Relaxed structures: P63/mmc V2AlC(0001) on Fm-3m Au(111)

1 cell of V2AlC(0001) on 1 of Au(111), with [1-210] along [10-1]; the film is strained by +1.0% and +1.0% in the plane and −0.6% along its normal. The learned potential PET-MAD placed the film on the substrate, for up to three pairs of terminations. DFT then relaxed up to 6 Å on each side of the interface, with the rest of the substrate held and the rest of the film rigid, and the same atoms of each slab alone.

The interface (2 Al, 5 Au, 2 C and 4 V atoms), relaxed in r2SCAN+rVV10:
13
Lattice="2.9074 0 0 -1.4537 2.5178 0 0 0 35.84" pbc="T T F"
Au 0.001 1.676 6.597
Au 1.454 2.514 9.025
Au 1.454 0.839 11.396
Au 0.009 1.671 13.755
Au -1.439 2.503 16.145
V 1.452 0.833 18.325
C 0.005 1.668 19.392
V -1.447 2.507 20.497
Al 1.454 0.831 22.659
V 1.452 2.511 24.8
C -0.002 1.672 25.919
V 1.453 0.833 27.032
Al 1.451 2.513 29.229

The strained slab of P63/mmc V2AlC(0001) alone (2 Al, 2 C and 4 V atoms), relaxed in r2SCAN+rVV10:
8
Lattice="2.9074 0 0 -1.4537 2.5178 0 0 0 24" pbc="T T F"
V 1.439 0.838 6.546
C -0.009 1.673 7.568
V 1.444 2.513 8.709
Al 1.441 0.837 10.871
V 1.438 2.517 13.011
C -0.016 1.678 14.131
V 1.439 0.838 15.244
Al 2.891 0.001 17.441

The interface (2 Al, 5 Au, 2 C and 4 V atoms), relaxed in r2SCAN+rVV10:
13
Lattice="2.9074 0 0 -1.4537 2.5178 0 0 0 35.84" pbc="T T F"
Au 0.001 1.676 6.699
Au 1.454 2.514 9.127
Au 1.454 0.839 11.498
Au 0.017 1.686 13.853
Au 0.033 0.017 16.281
Al 1.475 0.866 18.372
V 0.02 0.029 20.471
C 0.017 1.71 21.578
V 1.469 0.872 22.689
Al 0.016 0.031 24.826
V 1.472 0.872 26.972
C 0.017 1.71 28.092
V 0.017 0.03 29.138

The strained slab of P63/mmc V2AlC(0001) alone (2 Al, 2 C and 4 V atoms), relaxed in r2SCAN+rVV10:
8
Lattice="2.9074 0 0 -1.4537 2.5178 0 0 0 24" pbc="T T F"
Al 1.469 0.869 6.635
V 0.026 0.024 8.771
C 0.022 1.705 9.88
V 1.472 0.867 10.99
Al 0.02 0.026 13.128
V 1.476 0.867 15.273
C 0.021 1.704 16.394
V 0.021 0.025 17.44
